Relaxed point defects in Cu2CdGeS4 (I-42m)

Each is one defect in a periodic cell, named by the atoms that it adds and removes. Nearby atoms may have rearranged, and its site needn't be the most stable one. Unless it was free, the lattice is the bulk crystal's, which may come from another functional.

Cd in place of one Cu atom (Cd13Cu23Ge12S48, charge +1), relaxed in r2SCAN+rVV10:
96
Lattice="-8.2158 -8.2158 -5.2046 8.2158 -8.2158 -5.2046 5.4772 -5.4772 10.4092" pbc="T T T"
S 1.604 -15.087 -9.142
Cd 0.003 -13.69 -7.805
S 1.4 -12.092 -6.468
Ge 5.482 -10.966 -5.211
Ge -0.01 -10.905 -5.152
Cd -2.742 -8.217 -5.201
Cd 2.738 -8.227 -5.201
Cd 2.818 -13.752 -5.11
S 4.234 -17.678 -3.81
S 1.223 -15.195 -3.789
S -1.218 -12.204 -3.789
S 4.246 -12.17 -3.776
S -4.21 -9.74 -3.811
S 1.234 -9.68 -3.765
S 6.728 -9.72 -3.813
S -1.252 -6.729 -3.802
S 4.24 -6.713 -3.809
Cu 2.743 -16.437 -2.611
Cu 0.005 -13.695 -2.574
Cu 5.487 -13.675 -2.596
Cu -2.721 -10.964 -2.591
Cu 2.714 -10.957 -2.598
Cu 8.212 -10.971 -2.608
Cu -5.445 -8.284 -2.567
Cu 5.418 -8.269 -2.646
Cu -0.007 -8.185 -2.569
Cu -2.753 -5.494 -2.604
Cu 2.736 -5.484 -2.612
S 3.989 -20.395 -1.422
S 3.966 -14.916 -1.433
S 6.982 -12.453 -1.389
S 1.491 -12.448 -1.391
S -1.49 -9.459 -1.397
S 3.961 -9.479 -1.39
S 9.45 -9.473 -1.398
S -3.982 -6.988 -1.395
S 1.506 -6.96 -1.389
S -1.503 -3.998 -1.406
S 3.98 -3.995 -1.398
S 6.821 -7.084 -1.271
Cd 5.53 -16.359 -0.09
Ge 2.737 -13.692 -0.001
Ge 8.234 -13.693 0.002
Cd -0.004 -10.959 0.006
Cd 5.472 -10.969 -0.005
Ge 8.227 -8.272 0.047
Ge -2.726 -8.226 0.006
Ge 2.729 -8.221 0.007
Cd 0 -5.481 0.002
Ge 2.734 -2.746 0
Cd 5.402 -5.44 0.101
S 3.875 -17.776 1.268
S 1.478 -14.929 1.387
S 6.978 -14.932 1.398
S -1.498 -12.456 1.395
S 3.983 -12.462 1.398
S 9.467 -12.452 1.402
S 1.483 -9.46 1.4
S 6.963 -9.491 1.422
S -1.504 -6.965 1.402
S 3.959 -7.002 1.437
S 1.495 -3.986 1.398
Cu 8.281 -16.381 2.571
Cu 0.002 -13.681 2.595
Cu 5.467 -13.703 2.596
Cu 10.97 -13.693 2.586
Cu -2.725 -10.95 2.583
Cu 8.202 -10.986 2.607
Cu 2.75 -10.945 2.578
Cu -0.008 -8.208 2.596
Cu 5.474 -8.238 2.609
Cu 2.724 -5.48 2.612
Cu 2.692 -16.375 2.651
S 4.241 -15.194 3.806
S 9.738 -15.164 3.812
S 1.273 -12.199 3.771
S 6.717 -12.225 3.811
S -1.234 -9.726 3.788
S 4.233 -9.727 3.809
S 9.687 -9.712 3.774
S 1.242 -6.733 3.81
S 6.713 -6.728 3.8
S 4.234 -4.241 3.799
Ge 5.475 -10.973 5.205
Ge 10.91 -10.969 5.152
Ge 0.057 -10.942 5.156
Cd 2.751 -8.22 5.2
Cd 8.202 -8.222 5.204
Ge 5.477 -5.483 5.201
Cd 2.753 -2.753 5.205
S 1.243 -9.721 6.608
S 6.718 -9.726 6.595
S 4.24 -6.73 6.6
Cu 5.468 -8.239 7.799
S 6.994 -7 8.968
Cd 5.434 -5.555 10.308

Cu in place of one Cd atom (Cd11Cu25Ge12S48, charge -1), relaxed in r2SCAN+rVV10:
96
Lattice="-8.2158 -8.2158 -5.2046 8.2158 -8.2158 -5.2046 5.4772 -5.4772 10.4092" pbc="T T T"
S 1.364 -15.057 -9.128
Cu 0.026 -13.728 -7.848
S -1.247 -15.181 -6.597
S 1.242 -12.215 -6.618
Ge 0.006 -16.421 -5.206
Cd 2.771 -13.665 -5.197
Ge 0.005 -10.964 -5.219
Ge 5.549 -10.89 -5.201
Cu 8.207 -8.217 -5.203
S 6.843 -9.594 -3.927
S 4.251 -17.704 -3.796
S 1.269 -15.188 -3.808
S -1.24 -12.209 -3.821
S 4.27 -12.155 -3.818
S -4.249 -9.705 -3.804
S 1.242 -9.708 -3.822
S -1.256 -6.714 -3.812
S 4.245 -6.721 -3.805
Cu 5.529 -8.244 -2.654
Cu 2.764 -16.445 -2.604
Cu 0.017 -13.69 -2.606
Cu 5.475 -13.669 -2.597
Cu -2.741 -10.956 -2.631
Cu 2.747 -10.938 -2.615
Cu 8.189 -10.909 -2.646
Cu -5.528 -8.182 -2.644
Cu -0.017 -8.218 -2.614
Cu -2.76 -5.475 -2.599
Cu 2.734 -5.483 -2.615
S -1.478 -14.952 -1.41
S 3.987 -14.931 -1.394
S 1.507 -12.436 -1.408
S 6.99 -12.428 -1.411
S -1.505 -9.463 -1.408
S 9.458 -9.457 -1.395
S 4.007 -9.448 -1.419
S -4.006 -6.984 -1.409
S 1.489 -6.98 -1.41
S -1.494 -3.977 -1.417
S 3.936 -3.94 -1.413
Ge 2.806 -19.234 -0.016
Cd 0.036 -16.465 -0.021
Cd 5.479 -16.455 0
Ge 2.729 -13.694 0.004
Ge 8.224 -13.684 -0.003
Cd -0.013 -10.962 0
Cd 5.482 -10.956 -0.007
Ge -2.755 -8.222 -0.003
Ge 2.748 -8.218 -0.015
Cd -0.003 -5.463 -0.008
Cd 5.443 -5.449 -0.037
Ge 2.671 -2.672 -0.02
S 3.98 -17.932 1.404
S 1.471 -14.926 1.404
S 6.964 -14.927 1.391
S -1.505 -12.462 1.389
S 9.481 -12.464 1.408
S 3.97 -12.439 1.399
S 1.492 -9.454 1.387
S 6.983 -9.465 1.398
S -1.511 -6.966 1.391
S 3.984 -6.971 1.388
S 1.49 -3.976 1.392
Cu 2.732 -16.426 2.592
Cu 8.208 -16.42 2.605
Cu -0.06 -13.733 2.645
Cu 5.467 -13.684 2.601
Cu 11.01 -13.661 2.634
Cu -2.773 -11.015 2.649
Cu 2.711 -10.953 2.612
Cu 8.22 -10.968 2.603
Cu -0.024 -8.226 2.595
Cu 5.473 -8.226 2.593
Cu 2.727 -5.479 2.593
S 4.231 -15.189 3.802
S 9.726 -15.189 3.789
S 1.223 -12.21 3.8
S 6.72 -12.199 3.815
S 9.752 -9.75 3.8
S -1.254 -9.728 3.8
S 4.222 -9.71 3.806
S 1.237 -6.731 3.8
S 4.237 -4.241 3.79
S 12.315 -12.323 3.925
Cd 2.718 -13.697 5.2
Cd 8.249 -13.697 5.198
Ge -0.072 -11.025 5.222
Ge 5.477 -10.943 5.211
Cd 2.7 -8.245 5.23
Ge 5.479 -5.495 5.193
Cd 2.739 -2.741 5.201
S 1.189 -9.751 6.606
S 6.719 -9.693 6.606
S 4.23 -6.734 6.587
Cu 5.519 -8.174 7.842
S 6.841 -6.852 9.132

One Cu vacancy (Cd12Cu23Ge12S48, charge -1), relaxed in r2SCAN+rVV10:
95
Lattice="-8.2158 -8.2158 -5.2046 8.2158 -8.2158 -5.2046 5.4772 -5.4772 10.4092" pbc="T T T"
Cd 0.028 -16.359 -10.333
S 1.469 -14.836 -8.955
S -1.159 -15.175 -6.659
S 1.144 -12.213 -6.654
S -4.237 -12.19 -6.602
Cd -2.667 -13.722 -5.285
Cd 2.656 -13.654 -5.27
Ge 0.021 -10.958 -5.225
Ge 5.473 -10.954 -5.192
Ge -5.478 -10.947 -5.206
Cd -2.747 -8.22 -5.195
Cd 2.741 -8.221 -5.199
S 4.227 -17.67 -3.792
S 1.239 -15.197 -3.818
S -1.254 -12.184 -3.824
S 4.207 -12.215 -3.825
S -4.257 -9.699 -3.792
S 1.23 -9.697 -3.8
S 6.714 -9.708 -3.802
S -1.255 -6.705 -3.799
S 4.231 -6.731 -3.808
Cu 2.73 -16.416 -2.591
Cu -0.003 -13.682 -2.629
Cu 5.443 -13.697 -2.599
Cu 2.72 -10.963 -2.614
Cu 8.211 -10.957 -2.606
Cu -2.739 -10.941 -2.615
Cu -5.525 -8.168 -2.629
Cu -0.017 -8.202 -2.595
Cu 5.5 -8.198 -2.555
Cu -2.759 -5.467 -2.595
Cu 2.741 -5.478 -2.606
S 3.993 -14.957 -1.364
S -1.492 -14.928 -1.404
S 1.489 -12.458 -1.398
S 6.962 -12.458 -1.411
S -3.982 -12.443 -1.403
S 3.975 -9.464 -1.411
S 9.46 -9.465 -1.392
S -1.505 -9.45 -1.389
S -4 -6.966 -1.394
S 1.491 -6.969 -1.397
S -1.497 -3.982 -1.391
Ge 2.743 -19.14 0.027
Cd 0.005 -16.428 -0.005
Ge -2.737 -13.685 -0.001
Ge 2.735 -13.7 0.006
Ge 8.198 -13.704 0
Cd -0.001 -10.955 -0.002
Cd 5.479 -10.95 -0.008
Cd 10.947 -10.954 0.007
Ge -2.76 -8.203 0.008
Ge 2.749 -8.211 -0.005
Ge 8.185 -8.206 -0.021
Cd -0.004 -5.479 0.008
Cd 5.438 -16.507 0.083
S 1.484 -14.929 1.412
S 6.969 -14.946 1.405
S 9.451 -12.464 1.398
S -1.508 -12.433 1.407
S 3.974 -12.438 1.394
S 6.97 -9.471 1.399
S 1.495 -9.448 1.394
S -1.506 -6.97 1.409
S 4.001 -6.953 1.37
S 1.496 -3.983 1.398
S 3.986 -18.013 1.461
Cu 2.756 -16.452 2.565
Cu -0.014 -13.677 2.62
Cu 5.46 -13.7 2.595
Cu 10.948 -13.699 2.611
Cu 8.208 -10.968 2.604
Cu -2.749 -10.937 2.637
Cu 2.731 -10.939 2.605
Cu -0.012 -8.219 2.603
Cu 5.476 -8.21 2.589
Cu 2.741 -5.483 2.595
Cu 8.182 -16.467 2.656
S 4.215 -15.181 3.815
S 9.705 -15.201 3.807
S 1.252 -12.19 3.812
S 6.708 -12.205 3.806
S 12.181 -12.2 3.823
S -1.238 -9.702 3.826
S 4.238 -9.704 3.803
S 9.698 -9.714 3.802
S 1.241 -6.718 3.798
Ge -0.012 -10.976 5.232
Ge 5.476 -10.951 5.208
Cd 2.736 -8.215 5.205
S 1.242 -9.695 6.6
S 6.718 -9.704 6.607
S 4.234 -6.716 6.6
Cu 5.473 -8.21 7.819
S 6.949 -6.951 9.037
